Relaxed surfaces of AlZn2Ru15 (C2/m)

Miller indices refer to the conventional cell with roughly a = 4.7 Å, b = 8.1 Å, c = 25.6 Å, beta = 90.0°. A slab's termination, or an adsorbate's site, needn't be the most stable one. Unless it was free, the lattice is the bulk crystal's, which may come from another functional.

A (001) slab (2 Al, 30 Ru and 4 Zn atoms), relaxed in r2SCAN:
36
Lattice="4.7023 0 0 -2.3511 4.0716 0 0 0 37.8044" pbc="T T F"
Zn -0.783 1.357 7.192
Zn 1.568 2.714 7.192
Al 1.568 0 7.288
Ru 3.141 0 9.381
Ru 0.782 1.362 9.381
Ru 3.133 2.71 9.381
Ru 1.568 0 11.459
Ru -0.783 1.357 11.475
Ru 1.568 2.714 11.475
Ru 3.136 0 13.576
Ru 0.785 1.357 13.576
Ru -1.567 2.714 13.576
Ru 1.568 0 15.717
Ru -0.783 1.357 15.718
Ru 1.569 2.714 15.718
Ru 3.136 0 17.844
Ru 0.785 1.357 17.844
Ru -1.566 2.714 17.844
Ru 1.568 0 19.96
Ru -0.783 1.357 19.961
Ru 1.569 2.714 19.961
Ru 3.136 0 22.088
Ru 0.785 1.357 22.086
Ru -1.567 2.714 22.086
Ru 1.568 0 24.228
Ru -0.783 1.357 24.228
Ru 1.569 2.714 24.228
Ru 3.136 0 26.346
Ru 0.785 1.357 26.33
Ru -1.566 2.714 26.33
Ru 1.563 0 28.424
Ru -0.78 1.362 28.424
Ru 1.571 2.71 28.424
Al 3.136 0 30.516
Zn 0.785 1.357 30.612
Zn -1.566 2.714 30.612

A (001) slab with C added as an adsorbate (6 Al, 1 C, 90 Ru and 12 Zn atoms), relaxed in r2SCAN with the first 54 atoms held:
109
Lattice="0 8.1432 0 -7.0534 4.0716 0 0 0 37.8044" pbc="T T F"
Zn -0.783 1.357 5.942
Zn -3.134 2.714 5.942
Zn -3.134 5.429 5.942
Zn -5.485 6.786 5.942
Zn -0.783 6.786 5.942
Zn -5.485 9.5 5.942
Al -5.485 4.072 6.038
Al -0.783 4.072 6.038
Al -3.134 8.143 6.038
Ru -1.569 2.71 8.131
Ru -3.912 4.072 8.131
Ru -6.272 5.434 8.131
Ru -1.569 5.434 8.131
Ru -3.92 6.781 8.131
Ru -6.263 8.143 8.131
Ru -1.561 8.143 8.131
Ru -3.92 9.505 8.131
Ru -6.272 10.853 8.131
Ru -0.783 1.357 10.225
Ru -3.134 2.714 10.225
Ru -5.485 4.072 10.209
Ru -0.783 4.072 10.209
Ru -3.134 5.429 10.225
Ru -5.485 6.786 10.225
Ru -0.783 6.786 10.225
Ru -3.134 8.143 10.209
Ru -5.485 9.5 10.225
Ru -1.567 2.714 12.326
Ru -3.918 4.072 12.326
Ru -6.269 5.429 12.326
Ru -1.567 5.429 12.326
Ru -3.918 6.786 12.326
Ru -6.269 8.143 12.326
Ru -1.566 8.143 12.326
Ru -3.918 9.5 12.326
Ru -6.269 10.858 12.326
Ru -0.783 1.357 14.468
Ru -3.134 2.714 14.468
Ru -5.485 4.072 14.467
Ru -0.783 4.072 14.467
Ru -3.134 5.429 14.468
Ru -5.485 6.786 14.468
Ru -0.783 6.786 14.468
Ru -3.134 8.143 14.467
Ru -5.485 9.501 14.468
Ru -1.566 2.714 16.594
Ru -3.917 4.072 16.594
Ru -6.269 5.429 16.594
Ru -1.566 5.429 16.594
Ru -3.918 6.786 16.594
Ru -6.269 8.143 16.594
Ru -1.566 8.143 16.594
Ru -3.918 9.5 16.594
Ru -6.269 10.858 16.594
Ru -0.783 1.357 18.718
Ru -3.134 2.714 18.714
Ru -5.487 4.071 18.713
Ru -0.781 4.07 18.714
Ru -3.135 5.429 18.724
Ru -5.488 6.787 18.714
Ru -0.782 6.787 18.715
Ru -3.134 8.145 18.714
Ru -5.486 9.501 18.717
Ru -3.918 4.073 20.838
Ru -1.569 5.43 20.837
Ru -3.918 6.786 20.837
Ru -6.27 8.143 20.844
Ru -3.918 9.502 20.843
Ru -6.27 10.859 20.843
Ru -1.568 2.716 20.854
Ru -6.269 5.429 20.854
Ru -1.568 8.144 20.856
Ru -0.784 1.358 22.992
Ru -3.139 2.722 22.989
Ru -5.479 4.073 22.989
Ru -0.786 4.079 22.986
Ru -3.136 5.429 23.004
Ru -5.481 6.789 22.986
Ru -0.786 6.783 22.986
Ru -3.138 8.141 22.986
Ru -5.487 9.501 22.991
Ru -1.571 2.723 25.082
Ru -3.91 4.09 25.118
Ru -6.263 5.432 25.082
Ru -1.587 5.431 25.093
Ru -3.91 6.772 25.093
Ru -6.268 8.149 25.109
Ru -1.573 8.137 25.1
Ru -3.922 9.5 25.086
Ru -6.271 10.856 25.086
Ru -0.783 1.362 27.162
Ru -3.128 2.696 27.176
Ru -5.508 4.07 27.176
Ru -0.787 4.065 27.173
Ru -5.493 6.782 27.173
Ru -0.778 6.791 27.17
Ru -3.136 8.152 27.17
Ru -5.478 9.518 27.19
Ru -3.125 5.449 27.555
Al -1.579 8.128 29.248
Zn -1.55 2.681 29.345
Zn -6.311 5.429 29.345
Al -6.278 8.134 29.27
Al -4.101 3.759 29.369
Zn -3.861 9.463 29.404
Zn -6.333 10.891 29.404
C -3.156 5.395 29.519
Zn -1.238 5.413 29.58
Zn -4.101 7.065 29.579

A (001) slab (6 Al, 90 Ru and 12 Zn atoms), relaxed in r2SCAN with the first 54 atoms held:
108
Lattice="0 8.1432 0 -7.0534 4.0716 0 0 0 37.8044" pbc="T T F"
Zn -0.783 1.357 5.942
Zn -3.134 2.714 5.942
Zn -3.134 5.429 5.942
Zn -5.485 6.786 5.942
Zn -0.783 6.786 5.942
Zn -5.485 9.5 5.942
Al -5.485 4.072 6.038
Al -0.783 4.072 6.038
Al -3.134 8.143 6.038
Ru -1.569 2.71 8.131
Ru -3.912 4.072 8.131
Ru -6.272 5.434 8.131
Ru -1.569 5.434 8.131
Ru -3.92 6.781 8.131
Ru -6.263 8.143 8.131
Ru -1.561 8.143 8.131
Ru -3.92 9.505 8.131
Ru -6.272 10.853 8.131
Ru -0.783 1.357 10.225
Ru -3.134 2.714 10.225
Ru -5.485 4.072 10.209
Ru -0.783 4.072 10.209
Ru -3.134 5.429 10.225
Ru -5.485 6.786 10.225
Ru -0.783 6.786 10.225
Ru -3.134 8.143 10.209
Ru -5.485 9.5 10.225
Ru -1.567 2.714 12.326
Ru -3.918 4.072 12.326
Ru -6.269 5.429 12.326
Ru -1.567 5.429 12.326
Ru -3.918 6.786 12.326
Ru -6.269 8.143 12.326
Ru -1.566 8.143 12.326
Ru -3.918 9.5 12.326
Ru -6.269 10.858 12.326
Ru -0.783 1.357 14.468
Ru -3.134 2.714 14.468
Ru -5.485 4.072 14.467
Ru -0.783 4.072 14.467
Ru -3.134 5.429 14.468
Ru -5.485 6.786 14.468
Ru -0.783 6.786 14.468
Ru -3.134 8.143 14.467
Ru -5.485 9.501 14.468
Ru -1.566 2.714 16.594
Ru -3.917 4.072 16.594
Ru -6.269 5.429 16.594
Ru -1.566 5.429 16.594
Ru -3.918 6.786 16.594
Ru -6.269 8.143 16.594
Ru -1.566 8.143 16.594
Ru -3.918 9.5 16.594
Ru -6.269 10.858 16.594
Ru -0.782 1.359 18.716
Ru -3.133 2.716 18.716
Ru -5.484 4.073 18.715
Ru -0.782 4.073 18.716
Ru -3.133 5.43 18.717
Ru -5.484 6.787 18.716
Ru -0.782 6.787 18.715
Ru -3.133 8.145 18.715
Ru -5.484 9.502 18.716
Ru -1.565 2.717 20.843
Ru -3.916 4.074 20.843
Ru -6.267 5.432 20.843
Ru -1.565 5.432 20.842
Ru -3.916 6.789 20.842
Ru -6.267 8.146 20.845
Ru -1.564 8.146 20.844
Ru -3.916 9.503 20.843
Ru -6.267 10.86 20.843
Ru -0.78 1.361 22.988
Ru -3.131 2.718 22.988
Ru -5.482 4.075 22.988
Ru -0.78 4.075 22.988
Ru -3.131 5.432 22.988
Ru -5.482 6.79 22.988
Ru -0.78 6.79 22.987
Ru -3.131 8.147 22.987
Ru -5.482 9.504 22.988
Ru -1.563 2.719 25.09
Ru -3.914 4.076 25.105
Ru -6.265 5.433 25.09
Ru -1.563 5.434 25.089
Ru -3.914 6.791 25.089
Ru -6.265 8.148 25.106
Ru -1.563 8.148 25.105
Ru -3.914 9.505 25.09
Ru -6.265 10.862 25.09
Ru -0.775 1.368 27.186
Ru -3.127 2.714 27.188
Ru -5.487 4.077 27.188
Ru -0.786 4.078 27.187
Ru -3.126 5.441 27.187
Ru -5.476 6.785 27.187
Ru -0.776 6.785 27.187
Ru -3.137 8.147 27.187
Ru -5.478 9.511 27.186
Al -3.913 4.078 29.277
Al -6.264 8.15 29.278
Al -1.563 8.149 29.278
Zn -1.562 2.721 29.375
Zn -6.265 5.434 29.375
Zn -1.564 5.434 29.379
Zn -3.914 6.79 29.379
Zn -3.914 9.506 29.377
Zn -6.265 10.863 29.377

A (001) slab with O added as an adsorbate (6 Al, 1 O, 90 Ru and 12 Zn atoms), relaxed in r2SCAN with the first 54 atoms held:
109
Lattice="0 8.1432 0 -7.0534 4.0716 0 0 0 37.8044" pbc="T T F"
Zn -0.783 1.357 5.942
Zn -3.134 2.714 5.942
Zn -3.134 5.429 5.942
Zn -5.485 6.786 5.942
Zn -0.783 6.786 5.942
Zn -5.485 9.5 5.942
Al -5.485 4.072 6.038
Al -0.783 4.072 6.038
Al -3.134 8.143 6.038
Ru -1.569 2.71 8.131
Ru -3.912 4.072 8.131
Ru -6.272 5.434 8.131
Ru -1.569 5.434 8.131
Ru -3.92 6.781 8.131
Ru -6.263 8.143 8.131
Ru -1.561 8.143 8.131
Ru -3.92 9.505 8.131
Ru -6.272 10.853 8.131
Ru -0.783 1.357 10.225
Ru -3.134 2.714 10.225
Ru -5.485 4.072 10.209
Ru -0.783 4.072 10.209
Ru -3.134 5.429 10.225
Ru -5.485 6.786 10.225
Ru -0.783 6.786 10.225
Ru -3.134 8.143 10.209
Ru -5.485 9.5 10.225
Ru -1.567 2.714 12.326
Ru -3.918 4.072 12.326
Ru -6.269 5.429 12.326
Ru -1.567 5.429 12.326
Ru -3.918 6.786 12.326
Ru -6.269 8.143 12.326
Ru -1.566 8.143 12.326
Ru -3.918 9.5 12.326
Ru -6.269 10.858 12.326
Ru -0.783 1.357 14.468
Ru -3.134 2.714 14.468
Ru -5.485 4.072 14.467
Ru -0.783 4.072 14.467
Ru -3.134 5.429 14.468
Ru -5.485 6.786 14.468
Ru -0.783 6.786 14.468
Ru -3.134 8.143 14.467
Ru -5.485 9.501 14.468
Ru -1.566 2.714 16.594
Ru -3.917 4.072 16.594
Ru -6.269 5.429 16.594
Ru -1.566 5.429 16.594
Ru -3.918 6.786 16.594
Ru -6.269 8.143 16.594
Ru -1.566 8.143 16.594
Ru -3.918 9.5 16.594
Ru -6.269 10.858 16.594
Ru -0.783 1.357 18.715
Ru -3.135 2.714 18.717
Ru -5.485 4.071 18.717
Ru -0.783 4.072 18.716
Ru -3.134 5.429 18.714
Ru -5.485 6.786 18.717
Ru -0.783 6.786 18.717
Ru -3.134 8.143 18.717
Ru -5.485 9.5 18.717
Ru -1.567 2.714 20.845
Ru -3.918 4.072 20.846
Ru -6.269 5.429 20.845
Ru -1.567 5.428 20.845
Ru -3.918 6.786 20.845
Ru -6.269 8.142 20.845
Ru -1.567 8.143 20.845
Ru -3.917 9.5 20.844
Ru -6.27 10.858 20.844
Ru -0.784 1.356 22.989
Ru -3.137 2.714 22.99
Ru -5.484 4.069 22.99
Ru -0.783 4.074 22.989
Ru -3.133 5.43 22.989
Ru -5.483 6.787 22.989
Ru -0.783 6.784 22.991
Ru -3.135 8.142 22.99
Ru -5.485 9.5 22.988
Ru -1.569 2.716 25.086
Ru -3.918 4.072 25.112
Ru -6.267 5.427 25.086
Ru -1.562 5.428 25.103
Ru -3.921 6.789 25.103
Ru -6.271 8.14 25.111
Ru -1.569 8.14 25.107
Ru -3.916 9.5 25.097
Ru -6.27 10.859 25.097
Ru -0.778 1.366 27.15
Ru -3.124 2.703 27.199
Ru -5.5 4.075 27.199
Ru -0.791 4.058 27.201
Ru -3.131 5.434 27.185
Ru -5.493 6.772 27.201
Ru -0.778 6.792 27.211
Ru -3.131 8.15 27.211
Ru -5.486 9.5 27.16
Al -3.915 4.077 29.286
Al -1.587 8.109 29.324
Al -6.249 8.179 29.252
Zn -3.983 9.506 29.339
Zn -6.232 10.804 29.339
Zn -1.62 2.793 29.431
Zn -6.175 5.421 29.431
Zn -1.56 5.434 29.391
Zn -3.917 6.795 29.391
O -0.87 1.206 30.349

A (001) slab with O added as an adsorbate (6 Al, 1 O, 90 Ru and 12 Zn atoms), relaxed in r2SCAN with the first 54 atoms held:
109
Lattice="0 8.1432 0 -7.0534 4.0716 0 0 0 37.8044" pbc="T T F"
Zn -0.783 1.357 5.942
Zn -3.134 2.714 5.942
Zn -3.134 5.429 5.942
Zn -5.485 6.786 5.942
Zn -0.783 6.786 5.942
Zn -5.485 9.5 5.942
Al -5.485 4.072 6.038
Al -0.783 4.072 6.038
Al -3.134 8.143 6.038
Ru -1.569 2.71 8.131
Ru -3.912 4.072 8.131
Ru -6.272 5.434 8.131
Ru -1.569 5.434 8.131
Ru -3.92 6.781 8.131
Ru -6.263 8.143 8.131
Ru -1.561 8.143 8.131
Ru -3.92 9.505 8.131
Ru -6.272 10.853 8.131
Ru -0.783 1.357 10.225
Ru -3.134 2.714 10.225
Ru -5.485 4.072 10.209
Ru -0.783 4.072 10.209
Ru -3.134 5.429 10.225
Ru -5.485 6.786 10.225
Ru -0.783 6.786 10.225
Ru -3.134 8.143 10.209
Ru -5.485 9.5 10.225
Ru -1.567 2.714 12.326
Ru -3.918 4.072 12.326
Ru -6.269 5.429 12.326
Ru -1.567 5.429 12.326
Ru -3.918 6.786 12.326
Ru -6.269 8.143 12.326
Ru -1.566 8.143 12.326
Ru -3.918 9.5 12.326
Ru -6.269 10.858 12.326
Ru -0.783 1.357 14.468
Ru -3.134 2.714 14.468
Ru -5.485 4.072 14.467
Ru -0.783 4.072 14.467
Ru -3.134 5.429 14.468
Ru -5.485 6.786 14.468
Ru -0.783 6.786 14.468
Ru -3.134 8.143 14.467
Ru -5.485 9.501 14.468
Ru -1.566 2.714 16.594
Ru -3.917 4.072 16.594
Ru -6.269 5.429 16.594
Ru -1.566 5.429 16.594
Ru -3.918 6.786 16.594
Ru -6.269 8.143 16.594
Ru -1.566 8.143 16.594
Ru -3.918 9.5 16.594
Ru -6.269 10.858 16.594
Ru -0.782 1.358 18.714
Ru -3.134 2.715 18.715
Ru -5.485 4.071 18.716
Ru -0.783 4.072 18.715
Ru -3.134 5.429 18.716
Ru -5.485 6.786 18.717
Ru -0.783 6.786 18.715
Ru -3.134 8.143 18.714
Ru -5.485 9.5 18.715
Ru -1.567 2.714 20.84
Ru -3.917 4.071 20.843
Ru -6.271 5.429 20.843
Ru -1.566 5.429 20.842
Ru -3.917 6.788 20.842
Ru -6.269 8.144 20.843
Ru -1.567 8.145 20.84
Ru -3.917 9.501 20.84
Ru -6.269 10.857 20.842
Ru -0.786 1.357 22.992
Ru -3.133 2.713 22.992
Ru -5.486 4.07 22.984
Ru -0.785 4.069 22.987
Ru -3.132 5.429 22.984
Ru -5.486 6.788 22.986
Ru -0.785 6.79 22.988
Ru -3.132 8.146 22.992
Ru -5.481 9.501 22.988
Ru -1.569 2.713 25.102
Ru -3.918 4.073 25.103
Ru -6.268 5.432 25.085
Ru -1.557 5.431 25.091
Ru -3.92 6.787 25.085
Ru -1.568 8.147 25.117
Ru -6.274 8.153 25.103
Ru -3.915 9.502 25.102
Ru -6.275 10.851 25.091
Ru -0.773 1.362 27.211
Ru -3.133 2.713 27.208
Ru -5.49 4.068 27.156
Ru -0.789 4.074 27.199
Ru -3.128 5.432 27.156
Ru -5.487 6.79 27.156
Ru -0.779 6.781 27.196
Ru -3.142 8.138 27.211
Ru -5.483 9.507 27.2
Al -3.934 4.099 29.239
Zn -6.212 5.432 29.311
Zn -3.948 6.739 29.311
Al -6.266 8.139 29.288
Al -1.595 8.192 29.33
Zn -1.547 2.768 29.444
Zn -1.579 5.451 29.377
Zn -3.973 9.511 29.444
Zn -6.281 10.88 29.377
O -2.264 9.351 30.475
